Relaxed structures from a DFT study of an adlayer of CH3C on Al/Rh-terminated RhAl(110)

They can include metastable forms and reference structures, such as a clean host or a free molecule. Learned potentials proposed many of the starting structures, and made any amorphous part.

A slab (Al32C10H15Rh32), relaxed in rev-vdW-DF2 with the first 32 atoms held:
89
Lattice="10.3569 0 0 -3.4523 9.7646 0 0 0 22.5" pbc="T T F"
Rh 0.863 1.221 6
Al 3.452 1.221 6
Rh 6.042 1.221 6
Al 8.631 1.221 6
Al 0 3.662 6
Rh 2.589 3.662 6
Al 5.178 3.662 6
Rh 7.768 3.662 6
Rh -0.863 6.103 6
Al 1.726 6.103 6
Rh 4.315 6.103 6
Al 6.905 6.103 6
Al -1.726 8.544 6
Rh 0.863 8.544 6
Al 3.452 8.544 6
Rh 6.042 8.544 6
Al 0 0 8.114
Rh 2.589 0 8.114
Al 5.178 0 8.114
Rh 7.768 0 8.114
Rh -0.863 2.441 8.114
Al 1.726 2.441 8.114
Rh 4.315 2.441 8.114
Al 6.905 2.441 8.114
Al -1.726 4.882 8.114
Rh 0.863 4.882 8.114
Al 3.452 4.882 8.114
Rh 6.042 4.882 8.114
Rh -2.589 7.324 8.114
Al 0 7.324 8.114
Rh 2.589 7.324 8.114
Al 5.179 7.324 8.114
Rh 6.042 8.544 10.141
Rh 0.858 1.214 10.176
Al 3.475 1.221 10.219
Al 8.641 1.207 10.236
Al 5.186 3.64 10.219
Al -0.007 3.683 10.219
Rh 2.59 3.662 10.224
Rh 7.767 3.662 10.243
Al 1.704 6.103 10.219
Rh 4.32 6.109 10.174
Al 6.894 6.116 10.234
Al -1.743 8.549 10.236
Rh 0.863 8.544 10.243
Al 3.468 8.539 10.234
Rh 6.061 1.207 10.272
Rh -0.882 6.117 10.272
Rh 2.636 0.177 12.282
Rh -0.711 2.544 12.282
Rh 5.89 4.781 12.282
Rh 2.546 7.146 12.281
Rh 7.63 7.417 12.274
Rh 4.449 9.665 12.275
Al 5.039 7.125 12.439
Al 0.145 0.205 12.45
Al 7.102 2.284 12.464
Al 1.775 2.511 12.451
Rh 4.284 2.464 12.452
Al 3.404 4.814 12.452
Rh 0.895 4.861 12.452
Al 8.433 5.038 12.464
Al -0.213 7.457 12.463
Al 1.94 9.63 12.465
C 6.041 8.55 13.419
C 4.072 0.72 13.652
C 5.859 3.245 13.652
C -0.679 4.08 13.652
C 1.108 6.607 13.652
C 6.025 8.534 14.947
C 3.807 0.687 15.121
C 5.801 3.505 15.121
C -0.621 3.822 15.122
C 1.375 6.639 15.121
H 7.012 8.245 15.346
H 3.069 1.446 15.437
H 8.942 3.114 15.417
H 0.342 3.383 15.438
H 4.838 3.947 15.436
H 6.595 4.214 15.415
H 2.11 5.877 15.435
H 1.781 7.624 15.413
H 5.285 7.825 15.358
H -0.048 9.465 15.415
H 5.782 9.53 15.357
H 4.727 0.845 15.71
H 5.958 2.584 15.709
H -0.779 4.745 15.708
H 0.454 6.483 15.711

A slab (Al32C10H15Rh32), relaxed in rev-vdW-DF2 with the first 32 atoms held:
89
Lattice="10.3569 0 0 -3.4523 9.7646 0 0 0 22.5" pbc="T T F"
Rh 0.863 1.221 6
Al 3.452 1.221 6
Rh 6.042 1.221 6
Al 8.631 1.221 6
Al 0 3.662 6
Rh 2.589 3.662 6
Al 5.178 3.662 6
Rh 7.768 3.662 6
Rh -0.863 6.103 6
Al 1.726 6.103 6
Rh 4.315 6.103 6
Al 6.905 6.103 6
Al -1.726 8.544 6
Rh 0.863 8.544 6
Al 3.452 8.544 6
Rh 6.042 8.544 6
Al 0 0 8.114
Rh 2.589 0 8.114
Al 5.178 0 8.114
Rh 7.768 0 8.114
Rh -0.863 2.441 8.114
Al 1.726 2.441 8.114
Rh 4.315 2.441 8.114
Al 6.905 2.441 8.114
Al -1.726 4.882 8.114
Rh 0.863 4.882 8.114
Al 3.452 4.882 8.114
Rh 6.042 4.882 8.114
Rh -2.589 7.324 8.114
Al 0 7.324 8.114
Rh 2.589 7.324 8.114
Al 5.179 7.324 8.114
Rh 0.882 1.215 10.195
Al 3.479 1.202 10.222
Al 8.65 1.256 10.211
Rh 2.601 3.646 10.195
Al -0.004 3.664 10.158
Al 5.181 3.659 10.217
Rh 7.757 3.678 10.236
Rh -0.882 6.107 10.235
Al 1.7 6.073 10.211
Rh 4.282 6.119 10.231
Al 6.888 6.115 10.226
Al -1.722 8.543 10.217
Al 3.454 8.543 10.21
Rh 6.016 8.571 10.232
Rh 6.073 1.197 10.272
Rh 0.896 8.523 10.272
Rh 2.601 0.099 12.312
Rh -0.792 2.44 12.265
Rh 4.226 2.398 12.312
Rh 0.887 4.816 12.265
Rh 5.98 5.034 12.322
Rh 7.605 7.331 12.322
Rh 7.992 0.207 12.417
Al 6.772 2.583 12.426
Al -1.631 4.815 12.444
Rh 2.469 7.043 12.416
Al -0.178 7.401 12.426
Al 5.023 7.434 12.433
Al 1.937 9.616 12.441
Al 0.12 0.007 12.48
Al 1.679 2.475 12.475
Al 3.486 4.768 12.48
C 3.473 8.529 13.504
C 4.095 0.767 13.607
C 8.181 1.819 13.648
C 7.425 5.735 13.626
C 1.013 6.328 13.648
C 3.507 8.502 15.018
C 3.859 0.934 15.068
C 8.429 1.879 15.114
C 7.168 5.918 15.082
C 1.041 6.073 15.114
H 2.977 1.564 15.287
H 6.282 6.551 15.272
H 9.315 1.283 15.405
H 8.615 2.918 15.44
H 1.897 5.434 15.403
H 0.123 5.553 15.441
H 3.439 7.473 15.407
H 4.435 8.946 15.413
H 2.667 9.067 15.462
H 4.73 1.411 15.557
H 6.988 4.947 15.578
H 8.028 6.402 15.579
H 0.239 9.72 15.556
H 7.566 1.494 15.687
H 1.12 7.015 15.687

A slab (Al32C10H15Rh32), relaxed in rev-vdW-DF2 with the first 32 atoms held:
89
Lattice="10.3569 0 0 -3.4523 9.7646 0 0 0 22.5" pbc="T T F"
Rh 0.863 1.221 6
Al 3.452 1.221 6
Rh 6.042 1.221 6
Al 8.631 1.221 6
Al 0 3.662 6
Rh 2.589 3.662 6
Al 5.178 3.662 6
Rh 7.768 3.662 6
Rh -0.863 6.103 6
Al 1.726 6.103 6
Rh 4.315 6.103 6
Al 6.905 6.103 6
Al -1.726 8.544 6
Rh 0.863 8.544 6
Al 3.452 8.544 6
Rh 6.042 8.544 6
Al 0 0 8.114
Rh 2.589 0 8.114
Al 5.178 0 8.114
Rh 7.768 0 8.114
Rh -0.863 2.441 8.114
Al 1.726 2.441 8.114
Rh 4.315 2.441 8.114
Al 6.905 2.441 8.114
Al -1.726 4.882 8.114
Rh 0.863 4.882 8.114
Al 3.452 4.882 8.114
Rh 6.042 4.882 8.114
Rh -2.589 7.324 8.114
Al 0 7.324 8.114
Rh 2.589 7.324 8.114
Al 5.179 7.324 8.114
Rh 6.042 8.544 10.141
Rh 0.858 1.214 10.176
Al 3.475 1.221 10.219
Al 8.641 1.207 10.236
Al 5.186 3.641 10.219
Al -0.007 3.683 10.218
Rh 2.589 3.662 10.224
Rh 7.767 3.662 10.243
Al 1.704 6.103 10.219
Rh 4.32 6.109 10.174
Al 6.894 6.116 10.234
Al -1.742 8.549 10.236
Rh 0.863 8.544 10.243
Al 3.468 8.539 10.234
Rh 6.061 1.207 10.272
Rh -0.882 6.117 10.272
Rh 2.636 0.177 12.282
Rh -0.712 2.544 12.282
Rh 5.889 4.782 12.282
Rh 2.545 7.147 12.282
Rh 7.629 7.416 12.275
Rh 4.449 9.665 12.274
Al 0.145 0.206 12.45
Al 5.038 7.126 12.439
Al 7.101 2.284 12.463
Al 1.775 2.511 12.451
Rh 4.284 2.464 12.452
Al 3.404 4.814 12.452
Rh 0.895 4.861 12.452
Al 8.432 5.038 12.465
Al -0.214 7.457 12.464
Al 1.939 9.63 12.465
C 6.045 8.549 13.419
C 4.072 0.72 13.652
C 5.859 3.246 13.652
C -0.679 4.079 13.652
C 1.107 6.606 13.652
C 6.032 8.531 14.947
C 3.808 0.689 15.122
C 5.801 3.506 15.121
C -0.622 3.819 15.122
C 1.373 6.638 15.121
H 5.574 9.45 15.349
H 3.071 1.449 15.437
H 8.939 3.111 15.415
H 0.34 3.377 15.438
H 4.837 3.944 15.437
H 6.593 4.217 15.415
H 2.11 5.877 15.436
H 1.777 7.623 15.415
H 5.467 7.676 15.359
H 7.057 8.469 15.351
H -0.047 9.467 15.416
H 4.729 0.847 15.709
H 5.961 2.585 15.71
H -0.779 4.74 15.709
H 0.453 6.48 15.71

A slab (Al32C12H18Rh32), relaxed in rev-vdW-DF2 with the first 32 atoms held:
94
Lattice="10.3569 0 0 -3.4523 9.7646 0 0 0 22.5" pbc="T T F"
Rh 0.863 1.221 6
Al 3.452 1.221 6
Rh 6.042 1.221 6
Al 8.631 1.221 6
Al 0 3.662 6
Rh 2.589 3.662 6
Al 5.178 3.662 6
Rh 7.768 3.662 6
Rh -0.863 6.103 6
Al 1.726 6.103 6
Rh 4.315 6.103 6
Al 6.905 6.103 6
Al -1.726 8.544 6
Rh 0.863 8.544 6
Al 3.452 8.544 6
Rh 6.042 8.544 6
Al 0 0 8.114
Rh 2.589 0 8.114
Al 5.178 0 8.114
Rh 7.768 0 8.114
Rh -0.863 2.441 8.114
Al 1.726 2.441 8.114
Rh 4.315 2.441 8.114
Al 6.905 2.441 8.114
Al -1.726 4.882 8.114
Rh 0.863 4.882 8.114
Al 3.452 4.882 8.114
Rh 6.042 4.882 8.114
Rh -2.589 7.324 8.114
Al 0 7.324 8.114
Rh 2.589 7.324 8.114
Al 5.179 7.324 8.114
Rh 0.888 1.212 10.206
Al 3.463 1.231 10.198
Al 8.644 1.212 10.216
Al -0.003 3.669 10.22
Rh 2.606 3.652 10.208
Al 5.183 3.658 10.211
Al 1.692 6.127 10.211
Rh 4.33 6.09 10.208
Al 6.898 6.09 10.198
Al 3.445 8.545 10.22
Rh 6.058 8.523 10.206
Al -1.736 8.551 10.231
Rh 6.026 1.231 10.253
Rh 7.752 3.673 10.253
Rh -0.898 6.131 10.271
Rh 0.825 8.567 10.271
Rh -0.792 2.282 12.31
Rh 0.94 4.935 12.3
Rh 2.565 7.232 12.3
Rh 4.49 9.752 12.31
Rh 2.723 0.352 12.412
Al 6.882 2.457 12.378
Al -1.568 4.721 12.424
Al 3.405 4.916 12.358
Rh 7.481 7.08 12.412
Al -0.268 7.513 12.447
Al -3.293 9.652 12.387
Al 1.932 9.669 12.424
Al 1.672 2.569 12.48
Rh 4.327 2.569 12.454
Rh 5.925 4.829 12.454
Al 5.039 7.333 12.479
C -1.796 8.594 13.445
C 8.11 1.59 13.629
C 1.035 6.59 13.583
C 4.226 0.837 13.703
C 7.524 5.502 13.704
C 4.885 3.869 13.814
C 1.278 6.418 15.046
C -1.885 8.657 14.96
C 8.379 1.399 15.081
C 4.222 0.819 15.192
C 7.54 5.511 15.192
H 9.271 0.774 15.268
C 4.72 3.986 15.278
H 2.164 5.795 15.262
H -2.842 8.247 15.323
H -1.817 9.696 15.323
H 0.414 5.935 15.539
H 1.441 7.395 15.539
H -1.082 8.09 15.461
H 7.526 0.904 15.581
H 5.171 1.214 15.595
H 3.398 1.401 15.646
H 8.553 2.369 15.583
H 3.756 3.57 15.612
H 7.485 4.485 15.595
H 4.793 5.033 15.612
H -1.873 5.944 15.564
H 6.715 6.094 15.647
H 0.678 9.55 15.563
H 5.516 3.422 15.797

A slab (Al32C12H18Rh32), relaxed in rev-vdW-DF2 with the first 32 atoms held:
94
Lattice="10.3569 0 0 -3.4523 9.7646 0 0 0 22.5" pbc="T T F"
Rh 0.863 1.221 6
Al 3.452 1.221 6
Rh 6.042 1.221 6
Al 8.631 1.221 6
Al 0 3.662 6
Rh 2.589 3.662 6
Al 5.178 3.662 6
Rh 7.768 3.662 6
Rh -0.863 6.103 6
Al 1.726 6.103 6
Rh 4.315 6.103 6
Al 6.905 6.103 6
Al -1.726 8.544 6
Rh 0.863 8.544 6
Al 3.452 8.544 6
Rh 6.042 8.544 6
Al 0 0 8.114
Rh 2.589 0 8.114
Al 5.178 0 8.114
Rh 7.768 0 8.114
Rh -0.863 2.441 8.114
Al 1.726 2.441 8.114
Rh 4.315 2.441 8.114
Al 6.905 2.441 8.114
Al -1.726 4.882 8.114
Rh 0.863 4.882 8.114
Al 3.452 4.882 8.114
Rh 6.042 4.882 8.114
Rh -2.589 7.324 8.114
Al 0 7.324 8.114
Rh 2.589 7.324 8.114
Al 5.179 7.324 8.114
Rh 0.873 1.245 10.234
Al 3.499 1.188 10.224
Al 8.668 1.256 10.217
Rh 2.57 3.644 10.234
Al -0.007 3.667 10.192
Al 5.165 3.658 10.205
Rh 7.757 3.658 10.202
Rh -0.863 6.114 10.202
Al 1.705 6.056 10.216
Al 6.87 6.128 10.212
Al 3.46 8.539 10.208
Al -1.727 8.558 10.204
Rh 6.092 1.177 10.265
Rh 4.275 6.135 10.256
Rh 0.922 8.511 10.265
Rh 5.997 8.572 10.256
Rh 2.638 0.049 12.302
Rh 4.285 2.378 12.302
Rh 6.081 4.974 12.308
Rh 7.695 7.256 12.308
Al 6.802 2.605 12.39
Al 3.521 4.755 12.388
Al 8.566 4.929 12.381
Al -0.188 7.366 12.39
Al -3.31 9.742 12.387
Rh 8.013 0.336 12.453
Al 1.809 2.382 12.46
Rh -0.902 2.619 12.463
Rh 0.684 4.86 12.461
Rh 2.356 6.981 12.452
Al 4.956 7.482 12.472
Al 1.983 9.583 12.484
C 3.502 8.509 13.493
C 4.112 0.753 13.614
C 6.279 6.545 13.639
C 8.324 1.66 13.808
C 0.627 3.219 13.751
C 1.205 6.25 13.806
C 3.565 8.463 15.014
C 3.876 0.919 15.078
C 6.46 6.417 15.111
C 0.624 3.222 15.239
H 3.007 1.565 15.296
C 8.082 1.815 15.263
C 0.977 6.425 15.261
H 7.342 5.802 15.371
H 3.496 7.43 15.389
H 4.517 8.871 15.39
H 2.757 9.037 15.502
H 4.752 1.379 15.574
H 7.107 1.396 15.554
H 0.558 2.188 15.624
H 8.122 2.87 15.577
H 1.575 3.631 15.625
H 5.578 5.94 15.579
H -0.005 6.035 15.573
H 6.6 7.408 15.582
H 1.051 7.483 15.555
H 0.235 9.708 15.567
H -0.196 3.8 15.703
H 8.853 1.267 15.834
H 1.75 5.876 15.831

A slab (Al32C12H18Rh32), relaxed in rev-vdW-DF2 with the first 32 atoms held:
94
Lattice="10.3569 0 0 -3.4523 9.7646 0 0 0 22.5" pbc="T T F"
Rh 0.863 1.221 6
Al 3.452 1.221 6
Rh 6.042 1.221 6
Al 8.631 1.221 6
Al 0 3.662 6
Rh 2.589 3.662 6
Al 5.178 3.662 6
Rh 7.768 3.662 6
Rh -0.863 6.103 6
Al 1.726 6.103 6
Rh 4.315 6.103 6
Al 6.905 6.103 6
Al -1.726 8.544 6
Rh 0.863 8.544 6
Al 3.452 8.544 6
Rh 6.042 8.544 6
Al 0 0 8.114
Rh 2.589 0 8.114
Al 5.178 0 8.114
Rh 7.768 0 8.114
Rh -0.863 2.441 8.114
Al 1.726 2.441 8.114
Rh 4.315 2.441 8.114
Al 6.905 2.441 8.114
Al -1.726 4.882 8.114
Rh 0.863 4.882 8.114
Al 3.452 4.882 8.114
Rh 6.042 4.882 8.114
Rh -2.589 7.324 8.114
Al 0 7.324 8.114
Rh 2.589 7.324 8.114
Al 5.179 7.324 8.114
Rh 0.873 1.245 10.234
Al 3.499 1.187 10.223
Al 8.668 1.255 10.216
Rh 2.569 3.644 10.235
Al -0.007 3.667 10.192
Al 5.165 3.658 10.205
Rh 7.757 3.657 10.202
Rh -0.862 6.114 10.202
Al 1.706 6.056 10.217
Al 6.87 6.127 10.211
Al 3.46 8.539 10.208
Al -1.727 8.558 10.204
Rh 6.093 1.176 10.265
Rh 4.275 6.135 10.256
Rh 0.922 8.51 10.265
Rh 5.998 8.571 10.256
Rh 2.638 0.049 12.301
Rh 4.285 2.377 12.301
Rh 6.082 4.974 12.308
Rh 7.695 7.256 12.308
Al 6.802 2.605 12.39
Al 3.521 4.755 12.387
Al 8.566 4.928 12.381
Al -0.188 7.365 12.389
Al -3.311 9.743 12.387
Rh 8.014 0.334 12.453
Al 1.809 2.382 12.46
Rh -0.901 2.617 12.46
Rh 0.684 4.86 12.461
Rh 2.356 6.98 12.453
Al 4.956 7.481 12.474
Al 1.983 9.583 12.485
C 3.501 8.51 13.495
C 4.112 0.753 13.615
C 6.281 6.544 13.64
C 8.316 1.665 13.805
C 0.625 3.219 13.751
C 1.207 6.248 13.806
C 3.563 8.466 15.016
C 3.874 0.918 15.079
C 6.466 6.416 15.111
C 0.619 3.223 15.239
H 2.984 1.534 15.294
C 8.07 1.824 15.259
C 0.974 6.427 15.26
H 7.341 5.792 15.369
H 3.492 7.434 15.394
H 4.515 8.875 15.393
H 7.096 1.401 15.55
H 2.755 9.041 15.503
H 4.735 1.411 15.57
H 0.55 2.19 15.626
H 8.106 2.88 15.568
H 1.57 3.632 15.627
H -0.009 6.037 15.57
H 5.58 5.951 15.583
H 6.619 7.406 15.581
H 1.044 7.486 15.55
H 0.268 9.705 15.573
H -0.201 3.803 15.699
H 8.844 1.282 15.833
H 1.745 5.881 15.835

A slab (Al32C12H18Rh32), relaxed in rev-vdW-DF2 with the first 32 atoms held:
94
Lattice="10.3569 0 0 -3.4523 9.7646 0 0 0 22.5" pbc="T T F"
Rh 0.863 1.221 6
Al 3.452 1.221 6
Rh 6.042 1.221 6
Al 8.631 1.221 6
Al 0 3.662 6
Rh 2.589 3.662 6
Al 5.178 3.662 6
Rh 7.768 3.662 6
Rh -0.863 6.103 6
Al 1.726 6.103 6
Rh 4.315 6.103 6
Al 6.905 6.103 6
Al -1.726 8.544 6
Rh 0.863 8.544 6
Al 3.452 8.544 6
Rh 6.042 8.544 6
Al 0 0 8.114
Rh 2.589 0 8.114
Al 5.178 0 8.114
Rh 7.768 0 8.114
Rh -0.863 2.441 8.114
Al 1.726 2.441 8.114
Rh 4.315 2.441 8.114
Al 6.905 2.441 8.114
Al -1.726 4.882 8.114
Rh 0.863 4.882 8.114
Al 3.452 4.882 8.114
Rh 6.042 4.882 8.114
Rh -2.589 7.324 8.114
Al 0 7.324 8.114
Rh 2.589 7.324 8.114
Al 5.179 7.324 8.114
Rh 0.872 1.245 10.234
Al 3.499 1.188 10.224
Al 8.668 1.256 10.217
Rh 2.569 3.645 10.234
Al -0.007 3.667 10.192
Al 5.165 3.658 10.205
Rh 7.757 3.658 10.202
Rh -0.863 6.114 10.202
Al 1.705 6.056 10.217
Al 6.869 6.128 10.212
Al 3.459 8.539 10.208
Al -1.727 8.559 10.205
Rh 6.092 1.176 10.265
Rh 4.274 6.136 10.256
Rh 0.922 8.511 10.264
Rh 5.997 8.572 10.256
Rh 2.638 0.05 12.302
Rh 4.285 2.379 12.302
Rh 6.08 4.975 12.308
Rh 7.694 7.257 12.307
Al 6.801 2.606 12.389
Al 3.52 4.756 12.387
Al 8.564 4.929 12.382
Al -0.19 7.367 12.388
Al -3.311 9.743 12.387
Rh 8.012 0.335 12.453
Al 1.809 2.383 12.46
Rh -0.904 2.619 12.463
Rh 0.681 4.862 12.463
Rh 2.354 6.982 12.454
Al 4.956 7.481 12.471
Al 1.983 9.583 12.486
C 3.502 8.509 13.494
C 4.114 0.754 13.615
C 6.279 6.546 13.639
C 8.322 1.661 13.807
C 0.626 3.22 13.751
C 1.209 6.246 13.808
C 3.566 8.464 15.015
C 3.877 0.922 15.079
C 6.458 6.421 15.112
C 0.621 3.224 15.239
H 2.997 1.552 15.295
C 8.074 1.822 15.26
C 0.976 6.429 15.261
H 7.336 5.803 15.376
H 3.501 7.431 15.392
H 4.516 8.876 15.391
H 1.042 7.489 15.547
H 2.755 9.033 15.504
H 4.745 1.398 15.572
H 7.099 1.401 15.55
H 0.554 2.191 15.627
H 8.11 2.879 15.568
H 1.572 3.634 15.626
H -0.005 6.037 15.573
H 5.572 5.953 15.581
H 6.601 7.414 15.579
H 0.253 9.71 15.571
H -0.199 3.804 15.7
H 8.846 1.281 15.838
H 1.75 5.889 15.838

A slab (Al32C14H21Rh32), relaxed in rev-vdW-DF2 with the first 32 atoms held:
99
Lattice="10.3569 0 0 -3.4523 9.7646 0 0 0 22.5" pbc="T T F"
Rh 0.863 1.221 6
Al 3.452 1.221 6
Rh 6.042 1.221 6
Al 8.631 1.221 6
Al 0 3.662 6
Rh 2.589 3.662 6
Al 5.178 3.662 6
Rh 7.768 3.662 6
Rh -0.863 6.103 6
Al 1.726 6.103 6
Rh 4.315 6.103 6
Al 6.905 6.103 6
Al -1.726 8.544 6
Rh 0.863 8.544 6
Al 3.452 8.544 6
Rh 6.042 8.544 6
Al 0 0 8.114
Rh 2.589 0 8.114
Al 5.178 0 8.114
Rh 7.768 0 8.114
Rh -0.863 2.441 8.114
Al 1.726 2.441 8.114
Rh 4.315 2.441 8.114
Al 6.905 2.441 8.114
Al -1.726 4.882 8.114
Rh 0.863 4.882 8.114
Al 3.452 4.882 8.114
Rh 6.042 4.882 8.114
Rh -2.589 7.324 8.114
Al 0 7.324 8.114
Rh 2.589 7.324 8.114
Al 5.179 7.324 8.114
Rh 0.876 1.233 10.217
Al 3.477 1.159 10.217
Al 8.644 1.263 10.219
Al -0.014 3.652 10.202
Al 5.173 3.66 10.211
Rh 7.717 3.669 10.242
Al 1.744 6.041 10.216
Rh -0.821 6.095 10.194
Al 6.912 6.152 10.203
Al -1.735 8.542 10.15
Al 3.468 8.553 10.223
Rh 6 8.572 10.236
Rh 6.047 1.223 10.281
Rh 2.61 3.615 10.27
Rh 4.312 6.12 10.272
Rh 0.922 8.492 10.252
Al -1.73 4.933 12.347
Rh -2.54 7.354 12.261
Rh -0.82 9.666 12.3
Rh 8.013 0.362 12.428
Al 1.795 2.296 12.39
Rh -0.842 2.58 12.432
Al 3.606 4.706 12.365
Rh 6.181 5.228 12.407
Al -0.102 7.285 12.415
Al 1.951 9.563 12.426
Al -3.35 9.76 12.385
Rh 4.248 2.083 12.465
Al 6.716 2.747 12.511
Rh 0.774 4.8 12.451
Rh 2.423 6.932 12.461
Al 4.947 7.595 12.512
C 5.09 3.742 13.5
C 3.408 8.596 13.499
C 8.042 1.881 13.733
C 0.671 3.145 13.725
C 6.423 6.796 13.653
C 3.633 0.762 13.752
C 1.261 6.197 13.814
C 5.01 3.876 15.011
C 3.519 8.549 15.022
C 6.69 6.879 15.118
C 3.582 0.588 15.225
C 8.024 1.91 15.221
C 0.666 3.135 15.212
H 4.408 4.759 15.301
C 1.058 6.335 15.279
H 7.604 6.326 15.402
H 3.518 7.513 15.399
H 6.836 7.93 15.428
H 4.455 9.008 15.375
H 4.544 3.003 15.493
H 6.002 4.021 15.472
H 2.697 9.076 15.54
H -0.185 9.337 15.511
H 2.835 1.293 15.634
H 7.069 1.516 15.608
H 0.552 2.101 15.586
H 8.123 2.945 15.596
H 1.629 3.509 15.605
H 0.071 5.957 15.591
H 1.153 7.383 15.601
H 4.547 0.823 15.709
H 8.836 1.318 15.681
H -0.137 3.735 15.675
H 5.853 6.471 15.711
H 1.822 5.758 15.83

A slab (Al32C14H21Rh32), relaxed in rev-vdW-DF2 with the first 32 atoms held:
99
Lattice="10.3569 0 0 -3.4523 9.7646 0 0 0 22.5" pbc="T T F"
Rh 0.863 1.221 6
Al 3.452 1.221 6
Rh 6.042 1.221 6
Al 8.631 1.221 6
Al 0 3.662 6
Rh 2.589 3.662 6
Al 5.178 3.662 6
Rh 7.768 3.662 6
Rh -0.863 6.103 6
Al 1.726 6.103 6
Rh 4.315 6.103 6
Al 6.905 6.103 6
Al -1.726 8.544 6
Rh 0.863 8.544 6
Al 3.452 8.544 6
Rh 6.042 8.544 6
Al 0 0 8.114
Rh 2.589 0 8.114
Al 5.178 0 8.114
Rh 7.768 0 8.114
Rh -0.863 2.441 8.114
Al 1.726 2.441 8.114
Rh 4.315 2.441 8.114
Al 6.905 2.441 8.114
Al -1.726 4.882 8.114
Rh 0.863 4.882 8.114
Al 3.452 4.882 8.114
Rh 6.042 4.882 8.114
Rh -2.589 7.324 8.114
Al 0 7.324 8.114
Rh 2.589 7.324 8.114
Al 5.179 7.324 8.114
Al -1.735 8.543 10.15
Rh 0.875 1.234 10.217
Al 3.476 1.159 10.216
Al 8.644 1.263 10.219
Al -0.014 3.653 10.202
Al 5.173 3.66 10.211
Rh 7.717 3.669 10.242
Al 1.744 6.042 10.217
Rh -0.822 6.095 10.195
Al 6.912 6.152 10.203
Al 3.467 8.552 10.223
Rh 5.999 8.572 10.236
Rh 6.046 1.223 10.28
Rh 2.61 3.615 10.27
Rh 4.312 6.12 10.272
Rh 0.921 8.493 10.252
Al -1.729 4.934 12.347
Rh -2.541 7.355 12.26
Rh -0.821 9.668 12.298
Rh 8.01 0.361 12.427
Al 1.794 2.297 12.389
Rh -0.844 2.579 12.432
Al 3.606 4.705 12.367
Rh 6.182 5.228 12.407
Al -0.104 7.287 12.415
Al 1.95 9.562 12.426
Al -3.35 9.761 12.385
Rh 4.247 2.084 12.464
Al 6.717 2.746 12.51
Rh 0.773 4.798 12.453
Rh 2.422 6.93 12.462
Al 4.947 7.594 12.511
C 5.092 3.741 13.501
C 3.409 8.593 13.499
C 3.637 0.761 13.75
C 8.041 1.879 13.733
C 0.668 3.143 13.726
C 6.423 6.796 13.653
C 1.256 6.198 13.815
C 5.017 3.872 15.012
C 3.519 8.546 15.021
C 6.687 6.882 15.118
C 3.585 0.587 15.223
C 8.021 1.907 15.221
C 0.66 3.13 15.214
H 4.41 4.751 15.306
C 1.061 6.33 15.28
H 7.602 6.33 15.405
H 3.524 7.509 15.397
H 6.832 7.933 15.427
H 4.452 9.009 15.375
H 4.558 2.995 15.494
H 6.009 4.022 15.47
H 2.694 9.067 15.54
H -0.187 9.338 15.509
H 2.842 1.296 15.632
H 7.065 1.512 15.606
H 0.547 2.095 15.585
H 8.117 2.941 15.597
H 1.622 3.505 15.609
H 0.077 5.95 15.597
H 1.156 7.377 15.606
H 4.551 0.816 15.707
H 8.831 1.314 15.682
H -0.144 3.729 15.676
H 5.849 6.473 15.711
H 1.829 5.753 15.827

A slab (Al32C14H21Rh32), relaxed in rev-vdW-DF2 with the first 32 atoms held:
99
Lattice="10.3569 0 0 -3.4523 9.7646 0 0 0 22.5" pbc="T T F"
Rh 0.863 1.221 6
Al 3.452 1.221 6
Rh 6.042 1.221 6
Al 8.631 1.221 6
Al 0 3.662 6
Rh 2.589 3.662 6
Al 5.178 3.662 6
Rh 7.768 3.662 6
Rh -0.863 6.103 6
Al 1.726 6.103 6
Rh 4.315 6.103 6
Al 6.905 6.103 6
Al -1.726 8.544 6
Rh 0.863 8.544 6
Al 3.452 8.544 6
Rh 6.042 8.544 6
Al 0 0 8.114
Rh 2.589 0 8.114
Al 5.178 0 8.114
Rh 7.768 0 8.114
Rh -0.863 2.441 8.114
Al 1.726 2.441 8.114
Rh 4.315 2.441 8.114
Al 6.905 2.441 8.114
Al -1.726 4.882 8.114
Rh 0.863 4.882 8.114
Al 3.452 4.882 8.114
Rh 6.042 4.882 8.114
Rh -2.589 7.324 8.114
Al 0 7.324 8.114
Rh 2.589 7.324 8.114
Al 5.179 7.324 8.114
Rh 0.837 1.248 10.248
Al 3.441 1.225 10.177
Rh 6.07 1.194 10.193
Al 8.642 1.222 10.217
Al -0.017 3.666 10.209
Al 5.128 3.653 10.214
Rh 7.75 3.672 10.218
Rh -0.869 6.111 10.222
Al 1.719 6.098 10.239
Al 6.901 6.11 10.227
Rh 0.915 8.52 10.19
Al 3.482 8.538 10.2
Al -1.701 8.565 10.213
Rh 2.541 3.692 10.265
Rh 4.309 6.099 10.3
Rh 6.045 8.531 10.282
Rh 4.316 2.382 12.259
Al 6.793 2.434 12.332
Rh -0.731 9.695 12.254
Al 0.006 0.051 12.374
Rh 0.504 4.695 12.428
Rh 5.824 4.662 12.443
Al 8.41 4.907 12.403
Al 0.234 7.282 12.393
Rh -2.267 7.431 12.424
Rh 2.81 7.636 12.426
Al 5.164 0.075 12.468
Rh 7.813 0.118 12.46
Al 1.83 2.305 12.456
Rh 9.316 2.437 12.457
Al 3.147 5.021 12.46
Al 5.464 7.208 12.459
C 6.958 6.049 13.521
C 1.671 6.151 13.457
C 4.331 3.943 13.638
C -2.147 9.09 13.649
C 0.556 3.101 13.712
C 4.286 8.167 13.718
C 8.274 1.478 13.808
C 7.054 5.996 15.03
C 1.569 6.243 14.97
C 4.405 3.672 15.103
C -1.831 9.109 15.105
C 0.516 3.138 15.202
C 4.227 8.175 15.204
C 8.068 1.603 15.268
H 0.628 5.805 15.34
H 1.594 7.293 15.307
H 1.891 0.363 15.435
H 3.545 3.068 15.44
H 5.318 3.112 15.38
H 6.818 4.992 15.421
H 8.065 6.268 15.382
H -0.982 8.449 15.368
H 2.393 5.725 15.49
H 6.353 6.698 15.512
H 7.092 1.193 15.575
H 0.44 2.12 15.623
H 8.14 2.649 15.604
H 1.446 3.574 15.604
H -0.321 3.731 15.616
H 4.142 7.146 15.596
H 5.145 8.607 15.642
H 3.369 8.744 15.611
H 4.407 4.61 15.69
H -2.699 8.78 15.709
H 8.845 1.032 15.808
